Relaxed point defects in Cu6TaNbS8 (P-4m2)

Each is one defect in a periodic cell, named by the atoms that it adds and removes. Nearby atoms may have rearranged, and its site needn't be the most stable one. Unless it was free, the lattice is the bulk crystal's, which may come from another functional.

One interstitial Nb atom (Cu18Nb4S24Ta3, charge +3), loosely relaxed in r2SCAN:
49
Lattice="0 -7.7628 -5.4895 7.7628 0 -5.4895 7.7628 -7.7628 5.4895" pbc="T T T"
Nb 7.724 -7.839 -8.178
Cu 9.648 -9.853 -8.082
Cu 5.673 -5.884 -8.086
S 7.75 -5.71 -7.102
S 7.764 -9.78 -6.85
S 11.636 -9.765 -6.894
Cu 11.601 -11.68 -5.519
Cu 7.767 -0.235 -5.528
Cu 7.755 -8.088 -5.388
S 13.685 -15.279 -4.219
S 1.816 -7.582 -4.168
S 5.799 -11.623 -4.092
S 9.758 -11.608 -4.089
S 13.537 -11.632 -4.134
S 5.872 -7.762 -4.084
S 9.649 -7.766 -4.099
S 5.742 -3.877 -4.092
S 9.77 -3.844 -4.109
Cu 9.709 -13.549 -2.782
Ta 3.907 -11.628 -2.774
Ta 11.622 -11.598 -2.76
Cu 13.578 -9.656 -2.77
Cu 5.851 -5.794 -2.763
Cu 9.702 -5.787 -2.793
Ta 3.859 -3.89 -2.755
Cu 5.853 -9.687 -2.734
Cu 9.691 -9.67 -2.738
Nb 7.768 -7.724 -2.726
Cu 5.882 -2.15 -2.574
Cu 2.075 -5.977 -2.542
S 11.645 -5.766 -1.451
S 7.774 -13.577 -1.388
S 11.573 -13.469 -1.378
S 11.649 -9.719 -1.441
S 7.773 -9.621 -1.379
S 7.78 -5.813 -1.42
S 3.963 -5.739 -1.371
S 3.878 -1.99 -1.443
Cu 11.648 -11.571 -0.017
Cu 7.759 -7.702 -0.001
Cu 3.913 -3.837 -0.01
Nb 7.759 -13.38 1.231
S 9.717 -11.618 1.362
S 5.883 -7.72 1.404
S 9.65 -7.714 1.386
Cu 9.729 -9.644 2.7
Nb 7.767 -7.739 2.72
Cu 5.825 -5.801 2.729
S 7.775 -9.699 3.997

One interstitial Nb atom (Cu18Nb4S24Ta3, charge +4, atomic moments summing to 0.8 μB), loosely relaxed in r2SCAN:
49
Lattice="0 -7.7628 -5.4895 7.7628 0 -5.4895 7.7628 -7.7628 5.4895" pbc="T T T"
S 5.86 -7.771 -9.554
Cu 9.645 -9.753 -8.245
Nb 7.756 -7.798 -8.201
Cu 5.866 -5.84 -8.211
S 11.598 -9.764 -6.927
S 7.734 -9.698 -6.878
S 7.773 -5.896 -6.858
Cu 11.599 -11.64 -5.542
Cu 7.723 -7.818 -5.474
Cu 4.016 -3.875 -5.524
Cu 7.757 -0.064 -5.436
S 9.794 -11.614 -4.086
S 13.576 -11.604 -4.139
S 1.885 -7.806 -4.068
S 5.858 -7.774 -4.081
S 9.601 -7.777 -4.079
S 1.99 -3.906 -4.129
S 5.783 -3.888 -4.054
S 9.715 -3.921 -4.097
Cu 9.799 -13.564 -2.807
Ta 11.677 -11.609 -2.768
Cu 5.738 -9.698 -2.805
Cu 9.762 -9.67 -2.778
Cu 9.672 -5.854 -2.762
Cu 5.827 -5.834 -2.767
Ta 11.602 -3.893 -2.774
Cu 13.592 -9.599 -2.684
Nb 7.728 -7.761 -2.738
Cu 1.959 -5.916 -2.683
Ta 3.893 -3.907 -2.745
Cu 5.804 -1.953 -2.715
Cu 1.97 -1.87 -2.715
S 11.7 -13.488 -1.447
S 11.66 -9.748 -1.411
S 7.744 -5.858 -1.43
S 3.891 -5.776 -1.423
S 11.635 -5.776 -1.425
S 3.864 -2.045 -1.41
S 7.796 -13.58 -1.339
S 7.732 -9.678 -1.343
Nb 7.794 -11.621 0.015
Cu 3.827 -3.92 -0.012
Cu 7.77 -7.619 0.052
S 5.908 -7.712 1.44
S 9.669 -7.734 1.411
S 5.735 -3.883 1.38
Cu 5.802 -5.791 2.724
Nb 7.795 -7.729 2.77
S 7.787 -9.628 4.08

One interstitial Nb atom (Cu18Nb4S24Ta3, charge +2, atomic moments summing to 0.8 μB), loosely relaxed in r2SCAN:
49
Lattice="0 -7.7628 -5.4895 7.7628 0 -5.4895 7.7628 -7.7628 5.4895" pbc="T T T"
Cu 9.638 -9.754 -8.225
Nb 7.725 -7.765 -8.039
S 7.749 -5.563 -7.173
S 7.735 -9.868 -6.927
S 11.606 -9.735 -6.928
Cu 11.606 -11.634 -5.54
Cu 7.753 -8.418 -5.264
Cu 7.78 -0.557 -5.332
S 13.534 -11.637 -4.151
S 13.699 -15.41 -4.137
S 5.776 -11.595 -4.1
S 9.753 -11.574 -4.114
S 5.887 -7.78 -4.06
S 9.633 -7.796 -4.072
S 1.833 -7.698 -4.053
S 5.764 -3.881 -4.132
S 9.76 -3.854 -4.144
Cu 9.676 -13.493 -2.792
Ta 3.875 -11.607 -2.789
Ta 11.631 -11.58 -2.789
Cu 13.599 -9.667 -2.765
Cu 5.877 -5.77 -2.77
Cu 9.693 -5.781 -2.793
Ta 3.88 -3.878 -2.791
Cu 5.86 -2.015 -2.76
Cu 13.439 -13.605 -2.688
Cu 5.843 -9.683 -2.706
Cu 9.672 -9.676 -2.703
Nb 7.766 -7.714 -2.681
Cu 2.091 -5.97 -2.526
S 7.752 -13.437 -1.45
S 11.633 -5.736 -1.456
S 3.893 -1.973 -1.494
S 11.583 -13.458 -1.423
S 11.654 -9.711 -1.441
S 7.786 -5.792 -1.4
S 3.987 -5.718 -1.387
S 7.76 -9.596 -1.327
Cu 11.658 -11.576 -0.041
Cu 3.909 -3.815 -0.036
Cu 7.755 -7.667 0.073
Nb 7.811 -13.449 1.151
S 9.743 -11.623 1.333
S 5.897 -7.708 1.466
S 9.624 -7.69 1.45
Cu 9.718 -9.664 2.68
Cu 5.819 -5.764 2.718
Nb 7.765 -7.71 2.835
S 7.787 -9.756 3.986

S in place of one Cu atom (Cu17Nb3S25Ta3, charge +1), relaxed in r2SCAN:
48
Lattice="0 -7.7628 -5.4895 7.7628 0 -5.4895 7.7628 -7.7628 5.4895" pbc="T T T"
S 5.757 -7.798 -9.405
Nb 7.745 -7.796 -8.224
Cu 9.705 -9.719 -8.133
Cu 5.775 -5.894 -8.143
S 7.744 -5.914 -6.858
S 7.736 -9.661 -6.846
Cu 11.707 -11.685 -5.503
Cu 7.747 -7.781 -5.457
Cu 3.887 -3.923 -5.489
S 13.534 -11.743 -4.067
S 9.804 -11.598 -4.148
S 9.655 -7.748 -4.064
S 2.003 -3.997 -4.089
S 5.873 -7.755 -4.033
S 5.761 -3.922 -4.035
S 9.727 -3.869 -4.011
S 1.987 -7.807 -3.894
Cu 9.749 -13.604 -2.971
Cu 13.678 -9.816 -2.777
Ta 11.645 -11.655 -2.744
Ta 3.887 -11.638 -2.736
Cu 5.853 -9.709 -2.75
Cu 9.737 -9.676 -2.735
Nb 7.776 -7.756 -2.701
Cu 5.844 -5.832 -2.671
Cu 9.712 -5.826 -2.707
Ta 3.865 -3.929 -2.727
Cu 5.793 -1.972 -2.703
Cu 1.96 -5.896 -2.644
S 7.751 -13.108 -1.945
S 0.019 -2.123 -1.498
S 11.568 -13.549 -1.42
S 3.936 -9.778 -1.378
S 11.677 -9.791 -1.399
S 7.796 -9.661 -1.391
S 11.704 -5.792 -1.445
S 3.798 -2.022 -1.436
S 7.781 -5.882 -1.336
S 3.891 -5.773 -1.34
S 7.784 -14.437 -0.391
Cu 3.783 -3.842 0.004
Cu 7.768 -7.788 0.089
S 5.71 -3.843 1.325
S 5.911 -7.862 1.465
S 9.62 -7.853 1.455
Cu 5.752 -5.844 2.5
Cu 9.611 -9.821 2.653
Nb 7.768 -7.827 2.932

S in place of one Ta atom (Cu18Nb3S25Ta2, charge +1, atomic moments summing to 1.6 μB), loosely relaxed in r2SCAN:
48
Lattice="0 -7.7628 -5.4895 7.7628 0 -5.4895 7.7628 -7.7628 5.4895" pbc="T T T"
Cu 9.688 -9.737 -8.277
Cu 5.813 -5.881 -8.26
Nb 7.75 -7.776 -8.223
S 11.633 -9.827 -6.962
S 7.726 -9.708 -6.942
S 7.74 -5.897 -6.879
S 3.848 -9.281 -5.746
Cu 11.634 -11.688 -5.529
Cu 7.711 -7.797 -5.486
Cu 3.872 -3.851 -5.305
S 2.024 -4.05 -4.152
S 9.759 -11.703 -4.101
S 13.507 -11.708 -4.098
S 9.62 -7.823 -4.093
S 5.713 -4.05 -4.147
S 9.736 -3.957 -4.119
S 5.909 -0.082 -4.138
S 1.888 -7.718 -4.024
S 5.859 -7.709 -4.042
Cu 5.962 -2.174 -3.014
Cu 9.718 -13.666 -2.791
Cu 9.67 -9.759 -2.761
Cu 13.585 -9.771 -2.752
Cu 5.823 -9.739 -2.798
Cu 9.693 -5.876 -2.757
Ta 11.63 -11.706 -2.749
Nb 7.745 -7.78 -2.732
Cu 2.007 -5.698 -2.679
Cu 5.71 -5.693 -2.674
S 3.886 -2.306 -2.053
S 11.646 -13.598 -1.456
S 11.652 -5.799 -1.456
S 7.776 -13.7 -1.435
S 11.625 -9.833 -1.407
S 7.735 -9.697 -1.428
S 7.742 -5.895 -1.393
S 3.853 -5.664 -1.443
Cu 3.846 -3.766 -0.291
Cu 7.732 -7.814 -0.009
Cu 0.065 -0.064 -0.016
S 9.64 -7.851 1.346
S 5.864 -7.836 1.404
S 5.779 -3.95 1.365
Cu 9.584 -9.936 2.465
Nb 7.77 -7.831 2.726
Cu 5.844 -5.874 2.712
Ta 3.88 -3.939 2.673
S 7.804 -9.735 4.047

S in place of one Ta atom (Cu18Nb3S25Ta2, charge -1), loosely relaxed in r2SCAN:
48
Lattice="0 -7.7628 -5.4895 7.7628 0 -5.4895 7.7628 -7.7628 5.4895" pbc="T T T"
S 5.862 -7.767 -9.549
Cu 9.687 -9.727 -8.289
Nb 7.766 -7.763 -8.23
Cu 5.816 -5.83 -8.166
S 7.746 -9.676 -6.922
S 7.787 -5.882 -6.886
Cu 11.663 -11.635 -5.49
Cu 7.706 -7.799 -5.491
Cu 7.748 -0.065 -5.481
Cu 3.85 -3.855 -5.197
S 5.964 -3.861 -4.239
S 9.777 -11.628 -4.063
S 1.889 -7.756 -4.082
S 5.821 -7.729 -4.093
S 9.603 -7.742 -4.069
S 9.776 -3.889 -4.137
S 13.515 -11.652 -4.03
Cu 9.743 -13.619 -2.785
Cu 5.824 -9.711 -2.819
Cu 5.614 -5.61 -2.76
S 3.874 -3.863 -2.753
Cu 5.663 -2.099 -2.753
Ta 11.634 -11.625 -2.686
Cu 9.685 -9.667 -2.717
Cu 13.603 -9.716 -2.665
Nb 7.697 -7.703 -2.743
Cu 9.662 -5.783 -2.733
Cu 2.104 -5.673 -2.746
Cu 2.164 -2.155 -2.72
S 3.876 -9.782 -1.466
S 7.798 -13.685 -1.42
S 11.631 -13.503 -1.359
S 11.627 -9.738 -1.366
S 7.731 -9.618 -1.422
S 7.725 -5.823 -1.394
S 11.657 -5.753 -1.439
S 0.053 -1.945 -1.388
S 3.875 -5.984 -1.275
S 3.907 -1.775 -1.254
Cu 3.876 -3.886 -0.309
Cu 7.806 -7.736 0.004
S 9.523 -11.651 1.283
S 5.918 -7.802 1.431
S 9.707 -7.81 1.395
S 5.777 -3.903 1.352
Cu 5.876 -5.833 2.723
Ta 3.895 -3.895 2.677
Nb 7.831 -7.829 2.751

S in place of one Ta atom (Cu18Nb3S25Ta2, charge -3), loosely relaxed in r2SCAN:
48
Lattice="0 -7.7628 -5.4895 7.7628 0 -5.4895 7.7628 -7.7628 5.4895" pbc="T T T"
S 5.864 -7.759 -9.594
Cu 9.706 -9.687 -8.276
Nb 7.782 -7.724 -8.256
Cu 5.778 -5.848 -8.209
S 7.777 -9.614 -6.92
S 7.747 -5.842 -6.928
Cu 11.638 -11.648 -5.482
Cu 7.722 -7.718 -5.515
Cu 7.764 -0.076 -5.501
Cu 3.823 -3.904 -5.302
S 5.909 -3.891 -4.315
S 9.749 -11.63 -4.065
S 1.892 -7.756 -4.112
S 5.825 -7.77 -4.116
S 9.609 -7.736 -4.087
S 9.735 -3.892 -4.084
S 13.486 -11.646 -4.035
Cu 5.607 -5.813 -2.884
Cu 9.729 -13.632 -2.787
Cu 5.833 -9.724 -2.776
Nb 7.699 -7.724 -2.758
Cu 2.04 -5.693 -2.779
Cu 2.035 -2.101 -2.777
Cu 5.72 -1.927 -2.822
Ta 11.612 -11.638 -2.675
Cu 9.699 -9.651 -2.735
Cu 13.542 -9.677 -2.701
Cu 9.665 -5.815 -2.724
S 4.719 -3.835 -2.174
S 7.796 -13.684 -1.412
S 11.613 -13.538 -1.4
S 3.88 -9.787 -1.444
S 11.602 -9.747 -1.376
S 7.752 -9.63 -1.421
S 7.734 -5.864 -1.407
S 11.651 -5.765 -1.433
S 3.791 -6.021 -1.296
S 3.781 -1.771 -1.278
Cu 3.683 -3.901 -0.161
Cu 7.811 -7.736 -0.009
S 9.627 -11.652 1.327
S 5.894 -7.769 1.4
S 9.684 -7.804 1.38
S 5.761 -3.902 1.404
Nb 7.81 -7.827 2.735
Cu 5.876 -5.822 2.741
Ta 3.879 -3.897 2.697
S 7.762 -9.703 4.062

S in place of one Ta atom (Cu18Nb3S25Ta2, charge -5), loosely relaxed in r2SCAN:
48
Lattice="0 -7.7628 -5.4895 7.7628 0 -5.4895 7.7628 -7.7628 5.4895" pbc="T T T"
Nb 7.626 -7.806 -8.269
Cu 9.542 -9.778 -8.163
S 7.587 -5.922 -6.957
S 7.655 -9.658 -6.86
Cu 11.665 -11.696 -5.734
Cu 7.594 -7.758 -5.536
S 9.734 -11.639 -4.285
S 13.474 -11.642 -4.213
S 5.778 -7.866 -4.155
S 9.495 -7.729 -4.156
S 6.124 -3.919 -4.15
Cu 3.991 -3.791 -4.25
S 1.737 -7.849 -4.065
S 1.847 -3.817 -3.97
S 9.363 -4.022 -3.792
Cu 2.659 -1.925 -3.081
Cu 9.705 -13.601 -2.953
Cu 13.489 -13.594 -2.864
Ta 11.58 -11.593 -2.889
Cu 5.866 -9.829 -2.918
Cu 9.619 -9.663 -2.93
Cu 13.538 -9.684 -2.817
Nb 7.6 -7.717 -2.784
Cu 9.665 -5.918 -2.637
Cu 5.464 -5.352 -2.61
Cu 2.775 -5.228 -2.558
Cu 5.59 -2.387 -2.63
S 3.875 -9.889 -1.665
S 11.568 -13.43 -1.583
S 11.549 -9.69 -1.639
S 11.727 -5.783 -1.634
S 7.848 -13.755 -1.511
S 7.745 -9.692 -1.525
S 15.351 -9.708 -1.384
S 4.059 -1.307 -1.43
S 4.054 -6.464 -1.288
S 7.766 -5.932 -1.336
Cu 4.24 -4.525 -0.375
Cu 7.858 -7.827 -0.064
S 3.151 -2.663 -0.053
Cu 15.453 -7.838 -0.046
S 9.742 -7.763 1.246
S 5.999 -7.826 1.335
S 13.566 -7.721 1.28
S 5.987 -4.019 1.334
Ta 3.826 -3.92 2.334
Cu 5.957 -5.879 2.641
Nb 7.904 -7.941 2.687

S in place of one Ta atom (Cu18Nb3S25Ta2, charge -7), loosely relaxed in r2SCAN:
48
Lattice="0 -7.7628 -5.4895 7.7628 0 -5.4895 7.7628 -7.7628 5.4895" pbc="T T T"
Nb 7.446 -8.1 -8.172
Ta 11.641 -11.623 -8.068
Cu 9.776 -9.607 -7.983
S 7.327 -6.25 -6.868
S 7.978 -9.826 -6.648
Cu 0.011 -7.719 -5.461
Cu 7.654 -7.992 -5.374
Cu 11.607 -11.54 -5.24
Cu 4.093 -3.464 -5.179
S 6.29 -3.612 -4.889
S 5.715 -8.169 -4.27
S 1.725 -7.765 -3.874
S 9.371 -7.469 -3.95
S 13.426 -11.573 -3.819
S 9.741 -11.42 -3.848
S 9.739 -3.776 -3.782
Cu 5.467 -4.906 -3.412
Cu 5.444 -2.228 -3.363
Cu 2.814 -5.76 -3.13
Cu 13.364 -13.721 -2.877
Cu 2.979 -3.146 -2.851
Cu 9.669 -13.489 -2.815
Cu 5.917 -9.833 -2.774
Nb 7.259 -7.399 -2.657
Cu 13.525 -9.556 -2.627
Cu 9.585 -9.31 -2.629
Cu 9.604 -5.702 -2.488
Ta 11.57 -11.553 -2.38
S 4.881 -6.332 -1.934
S 11.536 -13.714 -1.548
S 4.363 -2.042 -1.498
S 7.765 -13.592 -1.375
S 7.649 -9.384 -1.351
S 11.561 -9.384 -1.445
S 2.124 -4.64 -1.269
S 3.989 -9.737 -1.248
S 11.621 -5.715 -1.193
S 7.862 -5.644 -1.104
Cu 4.426 -4.277 -1.08
Cu 7.782 -7.562 0.055
S 9.837 -11.811 0.834
S 13.529 -7.678 1.134
S 9.651 -7.63 1.372
S 5.847 -7.697 1.474
S 5.689 -4.012 1.491
Nb 7.806 -7.72 2.75
Cu 5.777 -5.842 2.906
S 7.788 -9.558 4.07

S in place of one Ta atom (Cu18Nb3S25Ta2, charge +2, atomic moments summing to 0.8 μB), loosely relaxed in r2SCAN:
48
Lattice="0 -7.7628 -5.4895 7.7628 0 -5.4895 7.7628 -7.7628 5.4895" pbc="T T T"
Cu 9.691 -9.737 -8.283
Cu 5.814 -5.884 -8.26
Nb 7.752 -7.776 -8.233
S 11.631 -9.83 -6.96
S 7.73 -9.701 -6.946
S 7.745 -5.895 -6.892
S 3.855 -9.29 -5.725
Cu 11.627 -11.689 -5.526
Cu 7.717 -7.793 -5.493
Cu 3.87 -3.836 -5.284
S 9.758 -11.7 -4.089
S 13.501 -11.711 -4.097
S 9.623 -7.829 -4.086
S 5.86 -7.718 -4.051
S 2.051 -4.063 -4.113
S 5.712 -4.049 -4.13
S 9.738 -3.956 -4.131
S 5.911 -0.083 -4.145
S 1.887 -7.728 -4.039
Cu 5.964 -2.168 -3.025
Cu 9.708 -13.661 -2.781
Cu 5.819 -9.743 -2.801
Cu 9.692 -5.874 -2.764
Ta 11.631 -11.721 -2.74
Cu 9.666 -9.764 -2.746
Cu 13.582 -9.776 -2.747
Nb 7.746 -7.783 -2.739
Cu 2.03 -5.728 -2.669
Cu 5.706 -5.699 -2.663
S 3.895 -2.246 -2.052
S 11.646 -13.616 -1.451
S 11.644 -5.799 -1.453
S 3.862 -5.631 -1.487
S 7.763 -13.7 -1.436
S 11.629 -9.852 -1.374
S 7.728 -9.694 -1.428
S 7.739 -5.888 -1.411
Cu 3.846 -3.762 -0.292
Cu 7.72 -7.812 -0.014
Cu 0.062 -0.065 -0.026
S 9.632 -7.837 1.34
S 5.856 -7.843 1.402
S 5.777 -3.955 1.362
Cu 9.598 -9.926 2.45
Nb 7.763 -7.828 2.721
Cu 5.833 -5.881 2.714
Ta 3.876 -3.942 2.672
S 7.811 -9.732 4.039

S in place of one Ta atom (Cu18Nb3S25Ta2, charge -2, atomic moments summing to 0.8 μB), loosely relaxed in r2SCAN:
48
Lattice="0 -7.7628 -5.4895 7.7628 0 -5.4895 7.7628 -7.7628 5.4895" pbc="T T T"
S 5.88 -7.726 -9.595
Cu 9.708 -9.677 -8.269
Nb 7.793 -7.707 -8.256
Cu 5.798 -5.825 -8.195
S 11.64 -9.781 -6.921
S 7.771 -9.604 -6.934
S 7.755 -5.838 -6.907
Cu 11.64 -11.647 -5.478
Cu 7.733 -7.727 -5.513
Cu 7.771 -0.068 -5.506
Cu 3.796 -3.898 -5.29
S 5.818 -3.883 -4.271
S 9.753 -11.633 -4.066
S 1.9 -7.754 -4.116
S 5.832 -7.79 -4.126
S 9.617 -7.751 -4.087
S 9.713 -3.89 -4.063
S 13.494 -11.639 -4.039
Cu 5.632 -5.851 -2.886
Cu 9.728 -13.625 -2.786
Cu 5.823 -9.73 -2.775
Nb 7.708 -7.744 -2.762
Cu 2.043 -5.66 -2.797
Ta 11.627 -3.897 -2.77
Cu 2.023 -2.13 -2.81
Cu 5.768 -1.892 -2.837
Ta 11.618 -11.634 -2.688
Cu 9.695 -9.663 -2.732
Cu 13.546 -9.675 -2.712
Cu 9.669 -5.83 -2.725
S 4.823 -3.834 -2.095
S 7.795 -13.678 -1.418
S 11.619 -13.528 -1.398
S 11.605 -9.745 -1.384
S 7.747 -9.636 -1.418
S 3.77 -5.971 -1.36
S 7.728 -5.874 -1.421
S 11.647 -5.768 -1.42
S 3.761 -1.863 -1.371
Cu 3.67 -3.936 -0.105
Cu 7.797 -7.736 -0.011
S 9.641 -11.657 1.327
S 5.89 -7.763 1.404
S 9.674 -7.8 1.381
S 5.737 -3.907 1.404
Nb 7.801 -7.814 2.732
Cu 5.864 -5.819 2.748
S 7.759 -9.695 4.057

S in place of one Ta atom (Cu18Nb3S25Ta2, charge -4, atomic moments summing to 0.9 μB), loosely relaxed in r2SCAN:
48
Lattice="0 -7.7628 -5.4895 7.7628 0 -5.4895 7.7628 -7.7628 5.4895" pbc="T T T"
S 5.879 -7.782 -9.604
Nb 7.783 -7.708 -8.274
Cu 9.571 -9.785 -8.196
S 7.764 -5.781 -6.981
S 7.715 -9.547 -6.867
Cu 11.683 -11.68 -5.734
Cu 7.679 -7.623 -5.534
S 9.759 -11.663 -4.278
S 13.5 -11.625 -4.228
S 1.814 -7.901 -4.168
S 5.805 -7.713 -4.161
S 9.552 -7.71 -4.121
S 5.992 -3.982 -3.983
Cu 3.86 -3.948 -3.943
S 9.363 -4.03 -3.779
Cu 2.507 -1.927 -3.06
Cu 5.841 -9.753 -2.985
Cu 9.745 -13.63 -2.936
Cu 13.586 -13.55 -2.869
Ta 11.611 -11.612 -2.885
Cu 9.63 -9.692 -2.933
Cu 13.536 -9.683 -2.817
Nb 7.65 -7.716 -2.785
Cu 5.759 -2.09 -2.797
Cu 5.401 -5.71 -2.683
Cu 9.683 -5.9 -2.586
Cu 2.205 -5.275 -2.481
S 3.901 -9.868 -1.686
S 11.643 -13.474 -1.597
S 7.723 -9.702 -1.559
S 11.555 -9.71 -1.629
S 11.757 -5.761 -1.625
S 7.856 -13.744 -1.514
S 4.023 -1.415 -1.477
S 15.37 -9.704 -1.406
S 3.772 -6.38 -1.33
S 7.753 -5.956 -1.309
Cu 4.47 -4.633 -0.295
Cu 7.82 -7.869 -0.065
Cu 15.464 -7.865 -0.054
S 3.162 -2.802 -0.146
S 9.719 -7.776 1.238
S 5.967 -7.821 1.333
S 6.003 -3.992 1.31
S 9.485 -11.543 1.441
Ta 3.827 -3.911 2.341
Cu 5.963 -5.862 2.629
Nb 7.879 -7.918 2.678

S in place of one Ta atom (Cu18Nb3S25Ta2, charge -6, atomic moments summing to 0.8 μB), loosely relaxed in r2SCAN:
48
Lattice="0 -7.7628 -5.4895 7.7628 0 -5.4895 7.7628 -7.7628 5.4895" pbc="T T T"
Cu 7.769 -7.743 -10.942
Nb 7.568 -7.96 -8.18
Ta 11.643 -11.636 -8.083
Cu 9.792 -9.595 -8.016
S 7.389 -6.12 -6.867
S 11.744 -9.751 -6.751
S 7.933 -9.746 -6.729
Cu 7.675 -7.912 -5.411
Cu 11.598 -11.579 -5.268
Cu 4.069 -3.514 -5.158
S 6.256 -3.593 -4.833
S 5.742 -8.139 -4.301
S 9.728 -11.44 -3.879
S 1.803 -7.735 -3.918
S 9.387 -7.488 -3.945
S 13.413 -11.583 -3.842
S 9.729 -3.782 -3.77
Cu 5.465 -4.955 -3.415
Cu 5.422 -2.245 -3.261
Cu 2.871 -5.737 -3.153
Cu 13.37 -13.715 -2.844
Cu 9.667 -13.498 -2.807
Cu 5.896 -9.816 -2.812
Cu 2.885 -3.124 -2.832
Nb 7.279 -7.404 -2.662
Cu 13.523 -9.568 -2.63
Cu 9.566 -9.346 -2.627
Cu 9.613 -5.719 -2.484
Ta 11.554 -11.545 -2.417
S 4.87 -6.357 -1.923
S 11.537 -13.682 -1.529
S 7.759 -13.617 -1.365
S 7.628 -9.383 -1.361
S 11.555 -9.417 -1.435
S 4.22 -2.06 -1.443
S 2.175 -4.651 -1.252
S 11.637 -5.738 -1.216
S 7.863 -5.648 -1.114
Cu 4.438 -4.273 -1.079
Cu 7.79 -7.564 0.053
S 9.791 -11.812 0.844
S 13.559 -7.772 1.248
S 9.656 -7.634 1.377
S 5.856 -7.709 1.472
S 5.697 -4.011 1.476
Nb 7.811 -7.739 2.753
Cu 5.788 -5.852 2.879
S 7.77 -9.574 4.083

S in place of one Nb atom (Cu18Nb2S25Ta3, charge +1, atomic moments summing to 1.6 μB), loosely relaxed in r2SCAN:
48
Lattice="0 -7.7628 -5.4895 7.7628 0 -5.4895 7.7628 -7.7628 5.4895" pbc="T T T"
Cu 7.756 -7.728 -10.811
Cu 9.594 -9.56 -8.166
S 7.767 -6.19 -7.535
S 11.623 -9.783 -6.891
S 7.741 -9.544 -6.931
Cu 7.747 -7.65 -5.772
S 7.738 -5.398 -5.742
Cu 11.613 -11.691 -5.497
Cu 3.945 -3.941 -5.503
S 1.834 -7.92 -4.155
S 5.912 -0.167 -4.156
S 9.752 -11.722 -4.08
S 13.512 -11.729 -4.131
S 5.834 -7.823 -4.12
S 9.672 -7.828 -4.124
S 2.033 -3.957 -4.129
S 5.756 -3.831 -4.013
S 9.754 -3.823 -4.027
Cu 13.47 -13.819 -3.024
Cu 2.072 -6.053 -3.009
Ta 11.648 -11.71 -2.763
Cu 9.703 -9.756 -2.776
Cu 13.599 -9.769 -2.792
Cu 5.811 -9.741 -2.77
Nb 7.755 -7.812 -2.819
Cu 5.812 -5.856 -2.783
Cu 9.699 -5.862 -2.789
Cu 9.697 -13.658 -2.741
Ta 3.864 -3.894 -2.73
Ta 11.633 -3.898 -2.73
Cu 5.891 -1.806 -2.673
S 7.758 -9.683 -1.453
S 7.753 -5.93 -1.462
S 3.842 -5.814 -1.451
S 7.741 -13.695 -1.402
S 11.692 -13.602 -1.445
S 11.648 -9.826 -1.441
S 11.622 -5.803 -1.429
S 3.852 -2.023 -1.394
Cu 7.754 -7.804 -0.042
Cu 3.829 -3.913 0.006
S 5.868 -7.817 1.378
S 9.636 -7.816 1.385
S 5.732 -3.939 1.4
Cu 9.684 -9.749 2.711
Nb 7.748 -7.82 2.74
Cu 5.8 -5.881 2.723
S 7.761 -9.728 4.033

S in place of one Nb atom (Cu18Nb2S25Ta3, charge -1), loosely relaxed in r2SCAN:
48
Lattice="0 -7.7628 -5.4895 7.7628 0 -5.4895 7.7628 -7.7628 5.4895" pbc="T T T"
Cu 7.732 -7.734 -10.69
Ta 11.587 -11.582 -8.234
Cu 9.473 -9.486 -8.249
S 7.784 -7.743 -8.221
Cu 6.052 -6.049 -8.208
S 11.615 -9.713 -6.899
S 3.936 -5.814 -6.886
S 7.761 -9.888 -6.738
S 7.773 -5.641 -6.722
Cu 7.754 -7.771 -5.796
Cu 11.685 -11.613 -5.488
Cu 3.862 -3.948 -5.477
S 9.668 -7.773 -4.151
S 2.093 -7.741 -4.239
S 9.81 -11.681 -4.05
S 13.573 -11.691 -4.086
S 5.88 -7.762 -4.145
S 5.755 -3.86 -4.066
S 9.718 -3.834 -4.08
S 1.986 -3.889 -4.045
Cu 5.798 -9.654 -2.751
Cu 9.759 -9.693 -2.773
Cu 13.625 -9.729 -2.783
Nb 7.776 -7.769 -2.817
Cu 5.808 -5.846 -2.799
Cu 9.702 -5.828 -2.823
Cu 9.713 -13.601 -2.661
Ta 11.707 -11.706 -2.738
Cu 1.735 -6 -2.741
Ta 3.881 -3.875 -2.739
Cu 1.925 -1.941 -2.676
Cu 6.031 -1.721 -2.725
S 7.758 -5.885 -1.462
S 7.744 -13.606 -1.362
S 11.674 -9.813 -1.425
S 7.78 -9.64 -1.44
S 3.853 -5.78 -1.446
S 11.611 -5.721 -1.431
S 3.908 -2.007 -1.402
Cu 7.781 -7.75 -0.003
Cu 3.826 -3.918 -0.003
S 13.395 -7.761 1.272
S 5.881 -7.747 1.416
S 5.714 -3.864 1.42
S 9.64 -7.769 1.455
Nb 7.748 -7.743 2.805
Cu 5.811 -5.79 2.77
S 7.746 -9.63 4.137
